Relaxed surfaces of Ba2Li2PAs (Pmmn)

Miller indices refer to the conventional cell with roughly a = 4.6 Å, b = 8.8 Å, c = 7.9 Å. A slab's termination, or an adsorbate's site, needn't be the most stable one. Unless it was free, the lattice is the bulk crystal's, which may come from another functional.

A (101) slab (6 As, 12 Ba, 12 Li and 6 P atoms), relaxed in r2SCAN:
36
Lattice="8.7889 0 0 0 9.1421 0 0 0 29.0402" pbc="T T F"
Li 2.197 4.652 8.098
Li 2.197 9.061 8.1
As 2.197 2.283 9.246
P 2.197 6.857 9.338
Ba 0.003 4.596 10.569
Ba 4.391 4.596 10.569
Ba 0.006 9.116 10.588
Ba 4.388 9.116 10.588
Li 2.197 2.25 11.874
As 6.592 2.28 11.89
Li 2.197 6.89 11.876
P 6.592 6.865 11.933
As 2.197 4.572 13.162
Li 6.592 4.607 13.196
P 2.197 9.14 13.158
Li 6.592 9.109 13.236
Ba 0.003 2.264 14.526
Ba 4.391 2.264 14.526
Ba 4.398 6.878 14.514
Ba 8.786 6.878 14.514
Li 2.197 0.033 15.804
Li 2.197 4.535 15.844
P 6.592 0.002 15.882
As 6.592 4.571 15.878
P 2.197 2.277 17.108
As 2.197 6.863 17.15
Li 6.592 2.252 17.165
Li 6.592 6.892 17.166
Ba 4.4 0.026 18.453
Ba 8.783 0.026 18.453
Ba 4.397 4.546 18.471
Ba 8.786 4.546 18.471
P 6.592 2.285 19.702
As 6.592 6.859 19.795
Li 6.592 0.081 20.94
Li 6.592 4.49 20.942

A (011) slab (4 As, 8 Ba, 8 Li and 4 P atoms), relaxed in r2SCAN:
24
Lattice="4.5728 0 0 0 11.8285 0 0 0 25.6696" pbc="T T F"
Li 1.143 10.701 8.025
Ba 1.143 2.193 8.221
P 3.43 4.365 8.368
Ba 3.43 7.638 8.548
As 3.43 11.138 8.857
Li 1.143 5.247 8.967
Li 3.43 1.373 10.681
As 1.143 7.233 10.783
Ba 1.143 10.64 11.412
Ba 3.43 4.559 11.46
P 1.143 2.085 11.806
Li 3.43 8.174 11.848
Li 1.143 3.654 13.822
P 3.43 9.744 13.864
Ba 1.143 7.269 14.21
Ba 3.43 1.189 14.258
As 3.43 4.595 14.887
Li 1.143 10.455 14.989
Li 3.43 6.582 16.703
As 1.143 0.69 16.813
Ba 1.143 4.19 17.122
P 1.143 7.463 17.301
Ba 3.43 9.635 17.449
Li 3.43 1.128 17.645

A (111) slab (6 As, 12 Ba, 12 Li and 6 P atoms), relaxed in r2SCAN:
36
Lattice="9.1421 0 0 2.2873 9.6397 0 0 0 26.6068" pbc="T T F"
Ba 2.4 7.466 8.209
Li 9.103 4.859 8.432
Li 4.576 4.604 8.488
P 2.255 4.466 9.321
As 6.864 4.495 9.43
Li 6.813 7.471 9.488
Ba 4.546 1.41 9.668
Ba 9.152 1.744 9.722
As 9.24 8.801 9.928
P 4.473 8.84 10.015
Li 2.306 8.389 11.418
Li 2.279 3.197 11.613
Ba 4.606 5.826 11.593
Ba 9.12 5.814 11.633
Li 6.867 3.152 11.692
As 4.553 2.621 12.743
P 9.154 2.483 12.856
Ba 2.498 0.004 13.286
Ba 8.932 9.636 13.32
P 2.275 7.157 13.751
As 6.877 7.019 13.863
Li 4.562 6.488 14.915
Ba 2.31 3.825 14.974
Ba 6.823 3.814 15.014
Li 9.15 6.443 14.994
Li 9.124 1.251 15.189
P 6.956 0.799 16.591
As 2.189 0.839 16.679
Ba 2.278 7.895 16.885
Ba 6.884 8.229 16.939
Li 4.616 2.169 17.119
As 4.565 5.145 17.177
P 9.174 5.174 17.286
Li 6.853 5.036 18.118
Li 2.326 4.78 18.175
Ba 9.029 2.174 18.398

A (010) slab (4 As, 8 Ba, 8 Li and 4 P atoms), relaxed in r2SCAN:
24
Lattice="4.5728 0 0 0 7.9163 0 0 0 33.3723" pbc="T T F"
Ba 1.143 6.209 8.335
Li 1.143 2.948 9.625
As 3.43 4.698 9.866
Li 3.43 7.488 10.286
P 1.143 0.561 10.425
Ba 3.43 2.083 12.245
Ba 1.143 5.883 12.372
Li 1.143 0.624 14.326
P 3.43 7.248 14.441
As 1.143 3.295 14.557
Li 3.43 4.66 14.638
Ba 3.43 1.879 16.648
Ba 1.143 6.037 16.724
Li 1.143 3.257 18.734
As 3.43 4.621 18.816
P 1.143 0.669 18.931
Li 3.43 7.293 19.046
Ba 3.43 2.034 21.001
Ba 1.143 5.833 21.128
P 3.43 7.355 22.947
Li 1.143 0.428 23.086
As 1.143 3.219 23.507
Li 3.43 4.968 23.748
Ba 3.43 1.707 25.037

A (121) slab (8 As, 16 Ba, 16 Li and 8 P atoms), relaxed in r2SCAN:
48
Lattice="9.1421 0 0 -4.5675 11.8305 0 0 0 25.6362" pbc="T T F"
Li -0.055 10.972 8.049
Li 4.632 11.001 8.068
Ba -0.03 7.697 8.194
Ba 4.607 7.689 8.156
As 2.294 5.488 8.25
P 6.851 5.516 8.357
Ba 6.828 2.23 8.54
Ba 2.317 2.171 8.573
As 2.289 10.61 8.821
Li -0.025 4.607 8.938
P -2.282 10.574 8.901
Li 4.599 4.597 8.986
Li 2.336 8.542 10.628
Li -2.332 8.558 10.623
As 0.003 2.643 10.764
P 4.57 2.648 10.77
Ba 2.31 5.304 11.441
Ba 6.84 5.322 11.445
Ba -0.013 11.111 11.381
Ba 4.59 11.09 11.399
Li 2.323 1.733 11.84
Li 6.818 1.762 11.798
As 0.01 7.795 11.768
P 4.572 7.799 11.784
Li 0.044 6.189 13.839
Li 4.538 6.219 13.797
P 2.29 0.153 13.852
As 6.851 0.157 13.868
Ba 0.022 2.63 14.192
Ba 4.552 2.648 14.196
Ba -2.296 8.692 14.237
Ba 2.307 8.671 14.255
P 2.292 5.304 14.866
As 6.859 5.309 14.872
Li -0.042 11.24 15.009
Li 4.626 11.225 15.013
Li 2.263 3.355 16.65
Li 6.887 3.345 16.698
P 4.576 9.209 16.735
As 0.006 9.173 16.815
Ba 0.034 5.721 17.096
Ba 4.545 5.781 17.064
P 0.011 2.436 17.279
Ba 6.892 0.255 17.442
As 4.567 2.464 17.386
Ba 2.255 0.263 17.48
Li -2.338 8.781 17.568
Li 2.349 8.811 17.587

A (012) slab (12 As, 24 Ba, 24 Li and 12 P atoms), relaxed in r2SCAN:
72
Lattice="9.1457 0 0 0 19.2782 0 0 0 26.6679" pbc="T T F"
Ba 5.689 7.012 8.16
Ba 8.022 16.605 8.272
Li 5.471 0.166 8.393
Li 1.189 0.387 8.43
Li 8.111 9.569 8.517
Li 3.357 9.692 8.533
As 7.926 0.407 9.327
P 5.721 9.978 9.303
As 3.367 0.86 9.508
Li 1.166 7.107 9.474
P 1.157 9.96 9.491
Ba 3.435 12.917 9.612
Ba 7.996 12.668 9.663
Ba 5.727 3.202 9.839
Ba 1.214 3.563 9.833
P 3.553 5.785 10.01
P 7.893 5.785 9.959
As 1.049 15.177 10.095
As 5.803 15.223 10.085
Li 3.412 15.923 11.034
Li 5.721 6.309 11.285
Li 8.009 15.781 11.43
Ba 8.097 8.657 11.641
Li 5.692 11.217 11.602
Li 1.166 11.32 11.65
Ba 1.186 18.421 11.554
Ba 5.654 18.397 11.574
Ba 3.351 8.683 11.652
Li 8.032 1.704 11.826
Li 3.403 1.822 11.884
As 7.984 11.842 12.771
As 3.436 11.927 12.873
P 1.122 2.296 12.965
P 5.743 2.293 13.022
Ba 3.386 4.933 13.318
Ba 8.059 4.894 13.28
Ba 5.76 14.345 13.35
Ba 1.087 14.384 13.388
P 3.403 16.985 13.646
P 8.024 16.982 13.703
As 5.71 7.351 13.795
As 1.162 7.436 13.897
Li 5.743 17.456 14.784
Li 1.114 17.574 14.842
Li 7.979 7.958 15.018
Ba 1.049 10.621 15.027
Ba 5.795 10.595 15.015
Ba 3.491 0.882 15.094
Ba 7.959 0.858 15.114
Li 3.453 8.061 15.066
Li 1.137 3.497 15.238
Li 3.424 12.969 15.382
Li 5.733 3.355 15.634
As 3.343 4.055 16.583
As 8.097 4.101 16.573
P 1.253 13.494 16.709
P 5.593 13.494 16.658
Ba 7.931 15.715 16.835
Ba 3.418 16.076 16.828
Ba 1.15 6.61 17.005
Ba 5.711 6.361 17.056
P 7.989 9.318 17.177
Li 7.98 12.171 17.194
As 5.779 18.418 17.16
As 1.22 18.871 17.341
P 3.424 9.3 17.364
Li 5.789 9.586 18.135
Li 1.034 9.709 18.151
Li 7.957 18.891 18.238
Li 3.675 19.113 18.275
Ba 1.124 2.673 18.396
Ba 3.457 12.267 18.508
